Relaxed structures from a DFT study of perovskite LaLuO3; (001) film at -1% biaxial strain

They can include metastable forms, forms that only their symmetry keeps from distorting, and reference structures, such as a clean host or a free molecule. Many lattices were held, and may come from another functional. Learned potentials proposed many of the starting structures, and made any amorphous part.

A crystal, started in the perovskite structure (LaLuO3), relaxed in PBEsol while clamped as a (001) film:
{"group": "P2_1/m", "cell": {"a": 5.76, "b": 8.193, "c": 5.935, "beta": 91.07}, "sites": [["La", "2e", 0.0157, 0.25, 0.5494], ["La", "2e", 0.4878, 0.25, 0.0502], ["Lu", "2a", 0, 0, 0], ["Lu", "2d", 0.5, 0, 0.5], ["O", "2e", 0.1204, 0.75, 0.0505], ["O", "2e", 0.3804, 0.75, 0.5486], ["O", "4f", 0.1954, 0.0641, 0.3032], ["O", "4f", 0.3035, 0.0617, 0.8025]]}

A crystal, started in the perovskite structure (LaLuO3), relaxed in r2SCAN+rVV10 while clamped as a (001) film:
{"group": "P2_1/m", "cell": {"a": 5.78, "b": 8.217, "c": 5.95, "beta": 91.08}, "sites": [["La", "2e", 0.0144, 0.25, 0.5482], ["La", "2e", 0.489, 0.25, 0.0491], ["Lu", "2a", 0, 0, 0], ["Lu", "2d", 0.5, 0, 0.5], ["O", "2e", 0.1173, 0.75, 0.048], ["O", "2e", 0.3835, 0.75, 0.5461], ["O", "4f", 0.1949, 0.0621, 0.3035], ["O", "4f", 0.304, 0.0598, 0.8028]]}

A crystal, started in the perovskite structure (LaLuO3), relaxed in LDA while clamped as a (001) film:
{"group": "P2_1/m", "cell": {"a": 5.716, "b": 8.127, "c": 5.888, "beta": 91.1}, "sites": [["La", "2e", 0.0158, 0.25, 0.5502], ["La", "2e", 0.4876, 0.25, 0.0512], ["Lu", "2a", 0, 0, 0], ["Lu", "2d", 0.5, 0, 0.5], ["O", "2e", 0.1198, 0.75, 0.0498], ["O", "2e", 0.3811, 0.75, 0.5474], ["O", "4f", 0.1959, 0.0642, 0.3026], ["O", "4f", 0.3031, 0.0613, 0.802]]}
